Relaxed structures from a DFT study of an adlayer of tmm on Al/Ru-terminated RuAl(110)

They can include metastable forms and reference structures, such as a clean host or a free molecule. Learned potentials proposed many of the starting structures, and made any amorphous part.

A slab (Al32C12H18Ru32), relaxed in rev-vdW-DF2 with the first 32 atoms held:
94
Lattice="10.3674 0 0 -3.4558 9.7744 0 0 0 25" pbc="T T F"
Ru 0.864 1.222 6
Al 3.456 1.222 6
Ru 6.048 1.222 6
Al 8.639 1.222 6
Al 0 3.665 6
Ru 2.592 3.665 6
Al 5.184 3.665 6
Ru 7.776 3.665 6
Ru -0.864 6.109 6
Al 1.728 6.109 6
Ru 4.32 6.109 6
Al 6.912 6.109 6
Al -1.728 8.553 6
Ru 0.864 8.553 6
Al 3.456 8.553 6
Ru 6.048 8.553 6
Al 0 0 8.116
Ru 2.592 0 8.116
Al 5.184 0 8.116
Ru 7.776 0 8.116
Ru -0.864 2.444 8.116
Al 1.728 2.444 8.116
Ru 4.32 2.444 8.116
Al 6.912 2.444 8.116
Al -1.728 4.887 8.116
Ru 0.864 4.887 8.116
Al 3.456 4.887 8.116
Ru 6.048 4.887 8.116
Ru -2.592 7.331 8.116
Al 0 7.331 8.116
Ru 2.592 7.331 8.116
Al 5.184 7.331 8.116
Ru 0.843 1.236 10.172
Al 3.438 1.224 10.242
Al 8.616 1.176 10.222
Ru 7.785 3.647 10.188
Al 0.02 3.71 10.232
Ru 2.605 3.664 10.204
Al 5.188 3.658 10.227
Ru -0.879 6.125 10.204
Ru 4.312 6.121 10.187
Ru 6.068 8.526 10.242
Ru 0.87 8.558 10.18
Ru 6.036 1.228 10.255
Al 1.703 6.095 10.264
Al 6.899 6.083 10.27
Al -1.719 8.574 10.254
Al 3.471 8.567 10.255
Ru 9.479 2.412 12.22
Al 1.675 2.495 12.193
Al -1.704 4.882 12.213
Al 3.434 4.955 12.208
Al 5.221 7.287 12.25
Al 0.048 7.37 12.231
Al 1.693 9.772 12.218
Al 0.027 0.013 12.271
Al 6.907 2.434 12.283
Ru 2.618 0.102 12.395
Ru 6.094 4.864 12.441
Ru -2.519 7.361 12.448
Ru 2.63 7.358 12.399
Ru 0.793 4.809 12.507
Ru 7.801 0.005 12.639
Ru 4.308 2.521 12.594
C 3.303 1.3 14.218
C -0.794 5.174 14.241
C 2.713 8.783 14.203
H 2.383 0.603 14.275
C 1.663 3.349 14.25
C -2.1 5.939 14.306
C 3.025 2.723 14.37
C 7.022 5.146 14.395
H 2.669 7.675 14.446
C 5.194 8.831 14.536
C 7.41 1.141 14.577
C 4.203 3.513 14.578
C -2.089 7.345 14.572
H 1.797 9.28 14.555
C 3.925 9.478 14.641
H 6.47 1.678 14.736
H 0.882 2.706 14.691
H 0 5.79 14.688
H 5.222 7.744 14.671
H -0.881 4.223 14.79
H 1.668 4.307 14.786
H 4.074 4.583 14.77
H 4.087 0.931 14.893
H 7.181 4.167 14.871
H 6.217 5.693 14.912
H -1.152 7.797 14.913
H 6.062 9.352 14.947
H 8.29 1.644 14.991
H 7.398 7.749 15.079
H 5.026 3.079 15.156

A slab (Al32C16H24Ru32), relaxed in rev-vdW-DF2 with the first 32 atoms held:
104
Lattice="10.3674 0 0 -3.4558 9.7744 0 0 0 25" pbc="T T F"
Ru 0.864 1.222 6
Al 3.456 1.222 6
Ru 6.048 1.222 6
Al 8.639 1.222 6
Al 0 3.665 6
Ru 2.592 3.665 6
Al 5.184 3.665 6
Ru 7.776 3.665 6
Ru -0.864 6.109 6
Al 1.728 6.109 6
Ru 4.32 6.109 6
Al 6.912 6.109 6
Al -1.728 8.553 6
Ru 0.864 8.553 6
Al 3.456 8.553 6
Ru 6.048 8.553 6
Al 0 0 8.116
Ru 2.592 0 8.116
Al 5.184 0 8.116
Ru 7.776 0 8.116
Ru -0.864 2.444 8.116
Al 1.728 2.444 8.116
Ru 4.32 2.444 8.116
Al 6.912 2.444 8.116
Al -1.728 4.887 8.116
Ru 0.864 4.887 8.116
Al 3.456 4.887 8.116
Ru 6.048 4.887 8.116
Ru -2.592 7.331 8.116
Al 0 7.331 8.116
Ru 2.592 7.331 8.116
Al 5.184 7.331 8.116
Ru 0.845 1.237 10.219
Al 3.434 1.173 10.199
Ru 6.03 1.243 10.215
Ru 2.611 3.636 10.202
Al 5.22 3.723 10.243
Ru 7.787 3.661 10.232
Ru -0.887 6.125 10.237
Al 1.688 6.065 10.233
Ru 4.287 6.129 10.221
Al 6.865 6.074 10.24
Ru 0.893 8.523 10.173
Ru 6.07 8.539 10.232
Al -1.701 8.591 10.195
Al 8.64 1.219 10.261
Al 0.007 3.686 10.251
Al 3.491 8.602 10.258
Al 5.137 0.023 12.215
Al 6.99 2.403 12.232
Al 3.351 4.923 12.209
Al 8.501 4.965 12.228
Al 5.255 7.281 12.241
Al 10.337 0.026 12.262
Al 1.798 2.37 12.263
Ru 4.305 2.475 12.295
Al 0.071 7.322 12.284
Ru -2.517 7.395 12.336
Ru -0.733 2.487 12.408
Ru 2.602 7.406 12.355
Ru -0.839 9.701 12.41
Ru 4.305 9.745 12.517
Ru 5.946 4.801 12.599
Ru 0.813 4.915 12.591
H 8.881 3.139 14.047
C -0.859 4.116 13.993
C 0.779 2.419 14.27
C 4.309 2.939 14.399
C 0.49 3.855 14.446
C 4.774 5.433 14.392
H 3.698 5.601 14.386
C 2.801 7.978 14.439
C 5.22 8.861 14.362
C 6.918 0.659 14.495
H 1.808 2.105 14.502
C 5.22 4.083 14.519
H -1.429 4.887 14.526
C -2.193 7.399 14.499
H 5.633 7.855 14.466
C 3.809 9.05 14.49
C -0.603 9.332 14.53
C 6.638 4.025 14.594
H -1.319 6.736 14.643
H 5.871 0.907 14.669
H 0.224 8.626 14.703
H 0.115 1.746 14.829
H 7.102 3.059 14.778
H 3.316 3.188 14.792
C 1.296 4.966 14.786
H 5.88 9.594 14.831
H 4.658 2.046 14.933
H 1.85 8.332 14.861
H 3.115 0.499 15.04
H 7.627 1.325 14.995
H 5.308 6.184 14.98
H 7.324 6.937 15.029
H 3.099 7.095 15.018
H 7.125 4.85 15.12
C -1.837 8.722 15.077
H 2.293 4.79 15.183
H 0.803 5.854 15.195
C -2.513 9.285 16.111
H 1.274 0.45 16.558
H 7.005 8.785 16.58

A slab (Al32C16H24Ru32), relaxed in rev-vdW-DF2 with the first 32 atoms held:
104
Lattice="10.3674 0 0 -3.4558 9.7744 0 0 0 25" pbc="T T F"
Ru 0.864 1.222 6
Al 3.456 1.222 6
Ru 6.048 1.222 6
Al 8.639 1.222 6
Al 0 3.665 6
Ru 2.592 3.665 6
Al 5.184 3.665 6
Ru 7.776 3.665 6
Ru -0.864 6.109 6
Al 1.728 6.109 6
Ru 4.32 6.109 6
Al 6.912 6.109 6
Al -1.728 8.553 6
Ru 0.864 8.553 6
Al 3.456 8.553 6
Ru 6.048 8.553 6
Al 0 0 8.116
Ru 2.592 0 8.116
Al 5.184 0 8.116
Ru 7.776 0 8.116
Ru -0.864 2.444 8.116
Al 1.728 2.444 8.116
Ru 4.32 2.444 8.116
Al 6.912 2.444 8.116
Al -1.728 4.887 8.116
Ru 0.864 4.887 8.116
Al 3.456 4.887 8.116
Ru 6.048 4.887 8.116
Ru -2.592 7.331 8.116
Al 0 7.331 8.116
Ru 2.592 7.331 8.116
Al 5.184 7.331 8.116
Ru 2.604 3.655 10.148
Al 1.707 6.114 10.147
Ru 0.851 1.229 10.21
Al 3.442 1.183 10.184
Ru 6.055 1.245 10.244
Al 5.215 3.707 10.246
Ru -0.903 6.124 10.234
Ru 4.295 6.129 10.206
Al 6.859 6.056 10.247
Ru 0.881 8.539 10.187
Al -1.708 8.595 10.238
Al 8.655 1.226 10.284
Al -0.014 3.663 10.259
Ru 7.786 3.658 10.257
Ru 6.071 8.546 10.251
Al 3.484 8.593 10.279
Al 5.153 0.005 12.221
Al 1.796 2.432 12.177
Al 3.384 4.896 12.168
Al 5.22 7.275 12.236
Al 10.344 0.05 12.269
Ru 4.273 2.429 12.288
Al 7.038 2.412 12.305
Al 8.536 4.867 12.309
Ru 0.913 4.99 12.314
Ru -2.553 7.297 12.338
Al 0.014 7.361 12.284
Ru 2.549 7.364 12.401
Ru -0.839 9.721 12.441
Ru 4.32 9.739 12.541
Ru -0.674 2.583 12.585
Ru 5.884 4.777 12.605
C 0.683 2.048 14.348
C 4.545 5.361 14.335
H 3.457 5.483 14.321
H 1.767 1.875 14.396
C 4.158 2.855 14.397
C 0.997 4.617 14.431
C 2.776 7.999 14.438
C 5.206 8.844 14.402
C 6.894 0.659 14.495
C 0.2 3.393 14.485
C 5.028 4.028 14.502
C -2.266 7.191 14.496
H 5.6 7.831 14.506
C -0.55 8.993 14.469
C 3.797 9.053 14.506
C -1.214 3.444 14.577
C 6.434 3.992 14.633
H 0.19 8.182 14.578
H 5.84 0.891 14.652
H -1.466 6.449 14.675
H 6.877 3.026 14.839
H 3.158 3.071 14.788
H 8.736 4.433 14.779
H 0.158 1.262 14.894
H 4.545 1.985 14.945
H 1.991 4.5 14.877
H 0.488 5.46 14.927
H 5.033 6.144 14.92
H 1.834 8.371 14.864
H 5.866 9.564 14.889
H 3.308 0.097 15.009
H 7.58 1.328 15.013
H 7.2 6.818 15.008
H 3.051 7.094 14.995
C -1.807 8.485 15.059
H 8.687 2.654 15.166
H 6.903 4.823 15.162
C -2.403 9.084 16.121
H 1.467 0.217 16.566
H 7.095 8.642 16.612

A slab (Al32C16H24Ru32), relaxed in rev-vdW-DF2 with the first 32 atoms held:
104
Lattice="10.3674 0 0 -3.4558 9.7744 0 0 0 25" pbc="T T F"
Ru 0.864 1.222 6
Al 3.456 1.222 6
Ru 6.048 1.222 6
Al 8.639 1.222 6
Al 0 3.665 6
Ru 2.592 3.665 6
Al 5.184 3.665 6
Ru 7.776 3.665 6
Ru -0.864 6.109 6
Al 1.728 6.109 6
Ru 4.32 6.109 6
Al 6.912 6.109 6
Al -1.728 8.553 6
Ru 0.864 8.553 6
Al 3.456 8.553 6
Ru 6.048 8.553 6
Al 0 0 8.116
Ru 2.592 0 8.116
Al 5.184 0 8.116
Ru 7.776 0 8.116
Ru -0.864 2.444 8.116
Al 1.728 2.444 8.116
Ru 4.32 2.444 8.116
Al 6.912 2.444 8.116
Al -1.728 4.887 8.116
Ru 0.864 4.887 8.116
Al 3.456 4.887 8.116
Ru 6.048 4.887 8.116
Ru -2.592 7.331 8.116
Al 0 7.331 8.116
Ru 2.592 7.331 8.116
Al 5.184 7.331 8.116
Ru 2.603 3.655 10.149
Al 1.707 6.115 10.146
Ru 0.851 1.228 10.211
Al 3.443 1.185 10.183
Ru 6.055 1.246 10.244
Al 5.214 3.707 10.247
Ru -0.903 6.124 10.234
Ru 4.295 6.13 10.206
Al 6.859 6.057 10.248
Ru 0.88 8.54 10.186
Al -1.709 8.594 10.238
Al 8.655 1.227 10.284
Al -0.014 3.662 10.259
Ru 7.785 3.659 10.256
Ru 6.07 8.546 10.251
Al 3.484 8.593 10.279
Al 5.152 0.006 12.221
Al 1.796 2.433 12.178
Al 3.383 4.896 12.168
Al 5.22 7.276 12.236
Al 10.343 0.051 12.271
Ru 4.273 2.43 12.289
Al 7.037 2.413 12.305
Al 8.535 4.867 12.309
Ru 0.913 4.99 12.313
Ru -2.552 7.299 12.339
Al 0.013 7.361 12.282
Ru 2.547 7.364 12.402
Ru -0.839 9.724 12.44
Ru 4.319 9.74 12.541
Ru -0.674 2.584 12.585
Ru 5.885 4.779 12.604
C 0.687 2.051 14.347
C 4.548 5.367 14.333
H 3.459 5.488 14.319
H 1.771 1.882 14.395
C 4.159 2.862 14.397
C 0.995 4.62 14.431
C 2.773 7.998 14.439
C 5.202 8.851 14.406
C 6.884 0.659 14.491
C 0.2 3.394 14.485
C 5.03 4.034 14.502
C -2.261 7.197 14.497
H 5.602 7.84 14.512
C -0.567 9.025 14.479
C 3.791 9.055 14.505
H 5.828 0.886 14.646
C -1.213 3.443 14.578
C 6.436 3.997 14.633
H 0.189 8.23 14.594
H -1.453 6.462 14.675
H 6.878 3.032 14.84
H 3.159 3.079 14.788
H 8.735 4.43 14.781
H 0.165 1.263 14.893
H 4.546 1.992 14.946
H 1.989 4.506 14.878
H 0.484 5.463 14.924
H 5.035 6.151 14.917
H 1.83 8.367 14.864
H 5.856 9.576 14.893
H 3.27 0.138 15.018
H 7.565 1.332 15.011
H 7.209 6.813 15.008
H 3.049 7.094 14.998
C -1.818 8.495 15.065
H 8.689 2.65 15.167
H 6.905 4.829 15.162
C -2.424 9.08 16.128
H 1.432 0.217 16.578
H 7.079 8.624 16.614

A slab (Al32C16H24Ru32), relaxed in rev-vdW-DF2 with the first 32 atoms held:
104
Lattice="10.3674 0 0 -3.4558 9.7744 0 0 0 25" pbc="T T F"
Ru 0.864 1.222 6
Al 3.456 1.222 6
Ru 6.048 1.222 6
Al 8.639 1.222 6
Al 0 3.665 6
Ru 2.592 3.665 6
Al 5.184 3.665 6
Ru 7.776 3.665 6
Ru -0.864 6.109 6
Al 1.728 6.109 6
Ru 4.32 6.109 6
Al 6.912 6.109 6
Al -1.728 8.553 6
Ru 0.864 8.553 6
Al 3.456 8.553 6
Ru 6.048 8.553 6
Al 0 0 8.116
Ru 2.592 0 8.116
Al 5.184 0 8.116
Ru 7.776 0 8.116
Ru -0.864 2.444 8.116
Al 1.728 2.444 8.116
Ru 4.32 2.444 8.116
Al 6.912 2.444 8.116
Al -1.728 4.887 8.116
Ru 0.864 4.887 8.116
Al 3.456 4.887 8.116
Ru 6.048 4.887 8.116
Ru -2.592 7.331 8.116
Al 0 7.331 8.116
Ru 2.592 7.331 8.116
Al 5.184 7.331 8.116
Al 6.912 6.109 10.114
Ru 0.874 1.22 10.234
Ru 6.038 1.224 10.234
Al 8.639 1.222 10.153
Ru 2.595 3.654 10.243
Ru 7.783 3.672 10.193
Ru -0.87 6.099 10.198
Al 1.728 6.11 10.19
Ru 4.326 6.12 10.198
Ru 6.039 8.546 10.193
Ru 0.86 8.565 10.243
Al 3.456 1.222 10.299
Al 0.014 3.651 10.266
Al 5.18 3.667 10.281
Al -1.725 8.552 10.281
Al 3.441 8.567 10.266
Al 6.91 2.485 12.224
Al 3.469 4.915 12.233
Al -0.014 7.305 12.233
Al 6.913 9.735 12.223
Al 5.161 0.05 12.3
Al 1.75 2.395 12.299
Al -1.656 4.84 12.275
Al 5.11 7.379 12.275
Ru 7.837 0.061 12.404
Ru 9.442 2.385 12.405
Ru 0.851 4.926 12.388
Ru 6.173 5.01 12.405
Ru 7.65 7.21 12.406
Ru 2.604 7.294 12.389
Ru 4.378 2.555 12.547
Ru -0.923 9.665 12.547
C 3.522 3.604 14.372
C -0.068 8.619 14.373
C 1.602 0.446 14.53
C 5.307 2.002 14.531
C 9.376 2.798 14.526
C 4.93 3.377 14.507
C 5.894 4.493 14.464
H 3.181 4.645 14.483
C 0.163 5.029 14.465
C 3.296 7.195 14.465
H 0.274 7.579 14.486
C -2.44 7.73 14.464
C -1.476 8.845 14.507
C 4.447 9.427 14.526
H -0.815 5.525 14.598
H 4.274 6.7 14.597
H 0.547 0.681 14.695
H 6.362 1.768 14.697
H 8.395 3.262 14.731
H 5.428 8.965 14.731
H 2.822 2.929 14.863
H 6.86 4.226 14.921
H 6.961 7.997 14.92
H 0.632 9.295 14.864
H 7.904 0.632 15.029
H 2.278 1.148 15.021
H 4.63 1.301 15.022
H 9.373 1.818 15.029
H 5.513 5.393 14.972
H 0.908 5.651 14.99
H 2.551 6.571 14.99
H -2.059 6.83 14.973
C 0.072 3.677 15.064
C 3.384 8.547 15.063
C 0.841 3.312 16.119
C 2.614 8.91 16.119
H 6.192 0.105 16.607
H 0.718 2.343 16.607
H 1.569 3.999 16.556
H 1.886 8.222 16.555

A slab (Al32C20H30Ru32), relaxed in rev-vdW-DF2 with the first 32 atoms held:
114
Lattice="10.3674 0 0 -3.4558 9.7744 0 0 0 25" pbc="T T F"
Ru 0.864 1.222 6
Al 3.456 1.222 6
Ru 6.048 1.222 6
Al 8.639 1.222 6
Al 0 3.665 6
Ru 2.592 3.665 6
Al 5.184 3.665 6
Ru 7.776 3.665 6
Ru -0.864 6.109 6
Al 1.728 6.109 6
Ru 4.32 6.109 6
Al 6.912 6.109 6
Al -1.728 8.553 6
Ru 0.864 8.553 6
Al 3.456 8.553 6
Ru 6.048 8.553 6
Al 0 0 8.116
Ru 2.592 0 8.116
Al 5.184 0 8.116
Ru 7.776 0 8.116
Ru -0.864 2.444 8.116
Al 1.728 2.444 8.116
Ru 4.32 2.444 8.116
Al 6.912 2.444 8.116
Al -1.728 4.887 8.116
Ru 0.864 4.887 8.116
Al 3.456 4.887 8.116
Ru 6.048 4.887 8.116
Ru -2.592 7.331 8.116
Al 0 7.331 8.116
Ru 2.592 7.331 8.116
Al 5.184 7.331 8.116
Al 1.699 6.14 10.137
Ru 0.893 1.202 10.221
Ru 6.099 1.213 10.241
Al 3.518 1.308 10.202
Al 8.696 1.256 10.239
Ru 2.57 3.697 10.184
Ru -0.87 6.099 10.231
Ru 4.32 6.096 10.184
Al -1.796 8.497 10.231
Al 3.395 8.533 10.234
Ru 0.81 8.588 10.216
Ru 6.001 8.552 10.226
Al -0.013 3.639 10.283
Al 5.2 3.676 10.259
Ru 7.774 3.658 10.265
Al 6.9 6.107 10.267
Ru 2.686 0.003 12.245
Al 1.831 2.449 12.181
Al 3.409 4.892 12.174
Al 5.02 7.316 12.184
Al -3.44 9.74 12.234
Al 5.219 0.018 12.298
Al 6.998 2.45 12.344
Al 8.623 4.855 12.277
Ru 2.453 7.246 12.349
Al -0.077 7.325 12.308
Ru 4.417 2.512 12.416
Ru 0.825 4.951 12.393
Ru 4.289 9.72 12.361
Ru -2.564 7.332 12.512
Ru -0.731 2.381 12.591
Ru 6.082 5.012 12.698
C 4.106 3.968 14.038
C 6.137 6.855 13.992
H 6.898 7.786 13.997
C 0.92 2.031 14.191
H 4.937 4.738 14.195
H 5.234 7.459 14.206
C 5.341 1.916 14.316
H 1.972 2.365 14.269
C 0.376 4.441 14.44
H 3.221 4.55 14.364
H -0.236 7.05 14.376
C -1.318 7.322 14.389
C -0.447 9.611 14.37
H 6.391 2.202 14.502
C -0.042 3.032 14.536
C 2.796 7.163 14.498
H 0.561 9.198 14.549
C 4.072 9.419 14.505
H 0.798 1.039 14.624
H 5.248 0.89 14.688
C 7.038 4.753 14.668
H 8.129 4.826 14.699
H 3.654 6.502 14.692
H 2.99 0.832 14.825
C 9.062 2.44 14.783
H 5.102 9.11 14.774
H 1.373 4.596 14.893
H -0.323 5.133 14.926
H 7.407 0.625 14.976
C 4.396 2.848 14.968
H -1.784 6.564 15.025
H 1.935 6.689 14.997
C -1.393 8.673 14.991
H 9.101 1.403 15.11
C 3.045 8.502 15.094
H 8.247 3.007 15.204
H 6.72 3.867 15.225
C 6.36 5.965 15.166
C -2.186 8.969 16.049
C 3.751 2.66 16.142
C 2.339 8.893 16.184
C 5.769 6.124 16.365
H 1.296 0.182 16.516
H 3.005 3.375 16.498
H -2.836 8.218 16.503
H 5.163 7.004 16.595
H 1.58 8.247 16.635
H 5.969 0.085 16.663
H 3.944 1.781 16.759
H 5.853 5.354 17.135

A slab (Al32C20H30Ru32), relaxed in rev-vdW-DF2 with the first 32 atoms held:
114
Lattice="10.3674 0 0 -3.4558 9.7744 0 0 0 25" pbc="T T F"
Ru 0.864 1.222 6
Al 3.456 1.222 6
Ru 6.048 1.222 6
Al 8.639 1.222 6
Al 0 3.665 6
Ru 2.592 3.665 6
Al 5.184 3.665 6
Ru 7.776 3.665 6
Ru -0.864 6.109 6
Al 1.728 6.109 6
Ru 4.32 6.109 6
Al 6.912 6.109 6
Al -1.728 8.553 6
Ru 0.864 8.553 6
Al 3.456 8.553 6
Ru 6.048 8.553 6
Al 0 0 8.116
Ru 2.592 0 8.116
Al 5.184 0 8.116
Ru 7.776 0 8.116
Ru -0.864 2.444 8.116
Al 1.728 2.444 8.116
Ru 4.32 2.444 8.116
Al 6.912 2.444 8.116
Al -1.728 4.887 8.116
Ru 0.864 4.887 8.116
Al 3.456 4.887 8.116
Ru 6.048 4.887 8.116
Ru -2.592 7.331 8.116
Al 0 7.331 8.116
Ru 2.592 7.331 8.116
Al 5.184 7.331 8.116
Al 1.701 6.139 10.137
Ru 0.895 1.201 10.221
Ru 6.102 1.21 10.243
Al 3.52 1.307 10.201
Al 8.698 1.256 10.239
Ru 2.572 3.696 10.184
Ru -0.868 6.097 10.232
Ru 4.322 6.094 10.185
Al -1.794 8.496 10.23
Al 3.396 8.53 10.234
Ru 0.812 8.587 10.215
Ru 6.002 8.551 10.227
Al -0.01 3.638 10.283
Al 5.202 3.674 10.258
Ru 7.776 3.656 10.266
Al 6.902 6.106 10.267
Ru 2.691 0.001 12.244
Al 1.835 2.447 12.181
Al 3.415 4.888 12.176
Al 5.024 7.312 12.184
Al -3.436 9.738 12.235
Al 5.223 0.013 12.299
Al 7.003 2.447 12.345
Al 8.628 4.851 12.278
Al -0.072 7.323 12.306
Ru 4.422 2.509 12.414
Ru 0.832 4.948 12.393
Ru 2.459 7.242 12.351
Ru 4.294 9.716 12.359
Ru -2.559 7.331 12.511
Ru -0.725 2.379 12.594
Ru 6.086 5.009 12.694
C 4.12 3.963 14.039
C 6.147 6.85 13.991
H 6.907 7.784 13.995
C 0.933 2.021 14.192
H 4.951 4.733 14.194
H 5.244 7.453 14.209
C 5.359 1.911 14.308
H 1.986 2.351 14.267
C 0.394 4.432 14.442
H 3.236 4.543 14.37
H -0.224 7.039 14.369
C -1.305 7.315 14.385
C -0.428 9.602 14.367
H 6.409 2.196 14.494
C -0.026 3.024 14.538
C 2.806 7.161 14.499
H 0.58 9.188 14.546
C 4.089 9.414 14.503
H 0.81 1.028 14.625
H 5.268 0.885 14.682
C 7.053 4.748 14.658
H 8.145 4.82 14.688
H 3.662 6.496 14.693
H 3.01 0.822 14.823
C 9.077 2.436 14.791
H 5.12 9.105 14.771
H 1.393 4.585 14.893
H -0.303 5.125 14.93
H 7.425 0.621 14.973
C 4.415 2.84 14.964
H -1.771 6.557 15.021
H 1.944 6.689 14.999
C -1.374 8.664 14.989
H 9.114 1.399 15.118
C 3.062 8.497 15.096
H 8.266 3.006 15.216
H 6.737 3.861 15.215
C 6.376 5.958 15.163
C 3.773 2.648 16.14
C -2.159 8.961 16.053
C 2.362 8.89 16.189
C 5.791 6.115 16.364
H 1.33 0.173 16.52
H 3.028 3.361 16.501
H -2.809 8.212 16.509
H 5.186 6.994 16.598
H 1.603 8.247 16.643
H 5.998 0.081 16.668
H 3.97 1.766 16.753
H 5.877 5.343 17.132

A slab (Al32C20H30Ru32), relaxed in rev-vdW-DF2 with the first 32 atoms held:
114
Lattice="10.3674 0 0 -3.4558 9.7744 0 0 0 25" pbc="T T F"
Ru 0.864 1.222 6
Al 3.456 1.222 6
Ru 6.048 1.222 6
Al 8.639 1.222 6
Al 0 3.665 6
Ru 2.592 3.665 6
Al 5.184 3.665 6
Ru 7.776 3.665 6
Ru -0.864 6.109 6
Al 1.728 6.109 6
Ru 4.32 6.109 6
Al 6.912 6.109 6
Al -1.728 8.553 6
Ru 0.864 8.553 6
Al 3.456 8.553 6
Ru 6.048 8.553 6
Al 0 0 8.116
Ru 2.592 0 8.116
Al 5.184 0 8.116
Ru 7.776 0 8.116
Ru -0.864 2.444 8.116
Al 1.728 2.444 8.116
Ru 4.32 2.444 8.116
Al 6.912 2.444 8.116
Al -1.728 4.887 8.116
Ru 0.864 4.887 8.116
Al 3.456 4.887 8.116
Ru 6.048 4.887 8.116
Ru -2.592 7.331 8.116
Al 0 7.331 8.116
Ru 2.592 7.331 8.116
Al 5.184 7.331 8.116
Al 8.615 1.223 10.149
Ru 0.846 1.213 10.193
Al 3.401 1.165 10.195
Ru 6.015 1.25 10.182
Al 5.208 3.719 10.237
Ru 7.788 3.676 10.226
Ru -0.828 6.108 10.237
Ru 4.327 6.118 10.23
Ru 0.882 8.544 10.203
Al 3.459 8.565 10.213
Ru 6.043 8.551 10.225
Al 0.001 3.647 10.262
Ru 2.598 3.669 10.253
Al 1.777 6.142 10.259
Al 6.936 6.117 10.255
Al -1.727 8.518 10.26
Al 5.09 0.032 12.217
Ru 4.252 2.406 12.248
Al -1.629 4.875 12.246
Al 0.129 7.291 12.233
Al 6.875 9.769 12.243
Ru 7.762 0.077 12.287
Al 1.622 2.356 12.275
Al 6.807 2.487 12.255
Al 5.195 7.373 12.272
Ru 9.385 2.404 12.409
Ru 0.951 4.806 12.377
Al 3.501 5.004 12.35
Ru 6.019 4.901 12.495
Ru -0.941 9.712 12.453
Ru 7.708 7.267 12.604
Ru 2.665 7.467 12.619
C -0.771 8.179 14.038
C 2.934 9.298 14.011
H 7.184 0.391 14.067
H 6.956 4.653 14.075
C 7.586 5.641 14.101
H -1.756 7.664 14.243
H 5.452 0.061 14.282
H 5.233 7.452 14.284
C 6.321 7.695 14.29
C 1.679 0.534 14.425
C 4.399 2.322 14.369
C 4.768 4.745 14.356
H 3.653 4.753 14.366
H -0.031 7.42 14.365
H 3.318 2.521 14.499
C -0.937 2.687 14.531
C 1.134 4.189 14.468
H -1.84 5.203 14.502
H 0.647 0.198 14.603
H 1.84 3.349 14.576
H -0.478 1.716 14.788
C 2.553 7.079 14.758
H 6.332 8.688 14.757
H 4.592 1.373 14.88
H 1.769 1.538 14.856
H 8.409 2.674 14.949
C 5.137 3.438 14.96
H 1.587 5.015 15.026
H 5.054 5.601 14.978
H 1.484 7.067 15.017
C -0.806 9.345 14.964
C -0.14 3.798 15.116
C 7.053 6.66 15.071
C 3.197 8.344 15.134
H 3.017 6.203 15.223
C 6.014 3.29 15.981
C -0.027 9.493 16.062
C -0.547 4.424 16.246
C 3.982 8.605 16.194
H 4.468 9.577 16.316
H 6.214 2.3 16.4
H 6.514 4.145 16.438
C 7.389 6.795 16.366
H 0.703 8.739 16.36
H 3.341 0.607 16.688
H 0.032 5.237 16.692
H -1.45 4.101 16.768
H 8.037 6.085 16.876
H 7.052 7.666 16.932
H 4.173 7.843 16.953

A slab (Al32C20H30Ru32), relaxed in rev-vdW-DF2 with the first 32 atoms held:
114
Lattice="10.3674 0 0 -3.4558 9.7744 0 0 0 25" pbc="T T F"
Ru 0.864 1.222 6
Al 3.456 1.222 6
Ru 6.048 1.222 6
Al 8.639 1.222 6
Al 0 3.665 6
Ru 2.592 3.665 6
Al 5.184 3.665 6
Ru 7.776 3.665 6
Ru -0.864 6.109 6
Al 1.728 6.109 6
Ru 4.32 6.109 6
Al 6.912 6.109 6
Al -1.728 8.553 6
Ru 0.864 8.553 6
Al 3.456 8.553 6
Ru 6.048 8.553 6
Al 0 0 8.116
Ru 2.592 0 8.116
Al 5.184 0 8.116
Ru 7.776 0 8.116
Ru -0.864 2.444 8.116
Al 1.728 2.444 8.116
Ru 4.32 2.444 8.116
Al 6.912 2.444 8.116
Al -1.728 4.887 8.116
Ru 0.864 4.887 8.116
Al 3.456 4.887 8.116
Ru 6.048 4.887 8.116
Ru -2.592 7.331 8.116
Al 0 7.331 8.116
Ru 2.592 7.331 8.116
Al 5.184 7.331 8.116
Ru 0.904 1.192 10.215
Ru 6.071 1.231 10.195
Al 8.689 1.239 10.221
Al 3.507 1.308 10.223
Ru 2.57 3.696 10.204
Ru -0.86 6.09 10.233
Ru 4.311 6.097 10.198
Al 1.718 6.17 10.231
Al -1.783 8.485 10.237
Al 3.412 8.541 10.203
Ru 6.014 8.547 10.201
Ru 0.82 8.582 10.201
Al -0.016 3.618 10.272
Al 5.185 3.682 10.282
Ru 7.771 3.655 10.258
Al 6.902 6.104 10.262
Al 5.195 0.054 12.214
Al 1.828 2.403 12.196
Al 3.359 4.943 12.189
Al 5.098 7.299 12.185
Al -3.425 9.703 12.228
Al 6.976 2.415 12.299
Al 8.598 4.835 12.279
Al -0.011 7.284 12.296
Ru -0.77 9.738 12.269
Ru 4.353 9.705 12.27
Ru 0.775 4.837 12.389
Ru 4.411 2.507 12.508
Ru -2.553 7.306 12.518
Ru -0.758 2.326 12.565
Ru 2.534 7.366 12.562
Ru 6.059 4.981 12.679
C 3.003 9.076 13.925
H 7.352 0.093 14.024
C 4.1 4.091 14.024
H 6.894 7.742 14.023
C 6.149 6.809 14.056
C 0.839 1.89 14.189
H 3.23 4.744 14.24
H 4.954 4.816 14.227
H 2.139 9.717 14.185
H 1.883 2.237 14.302
H -0.264 6.944 14.339
H 5.246 7.396 14.347
C -1.333 7.235 14.382
C -0.473 9.533 14.402
C -0.14 2.875 14.54
C 0.293 4.283 14.451
C 7.11 4.662 14.548
H 0.719 0.887 14.602
C 5.119 1.989 14.562
H 8.206 4.683 14.577
H 0.536 9.129 14.58
H 6.184 2.183 14.733
C 8.959 2.258 14.741
C 2.321 6.967 14.72
H 2.932 0.745 14.874
H 1.314 4.4 14.854
H 8.993 1.205 15.03
H -0.359 4.996 14.97
H -1.79 6.466 15.01
H 1.268 7.073 15.022
C -1.402 8.57 15.014
H 4.88 1.047 15.063
C 4.209 3.029 15.053
H 6.776 3.769 15.077
C 3.097 8.163 15.107
H 8.13 2.797 15.169
C 6.492 5.859 15.157
H 2.692 6.045 15.191
C -2.179 8.855 16.086
C 3.437 2.953 16.162
C 3.764 8.43 16.24
H 2.714 3.731 16.417
C 6.082 5.936 16.434
H 4.337 9.353 16.366
H -2.82 8.102 16.545
H 1.31 0.067 16.554
H 3.521 2.103 16.842
H 5.526 6.794 16.804
H 6.282 5.117 17.128
H 3.731 7.738 17.082
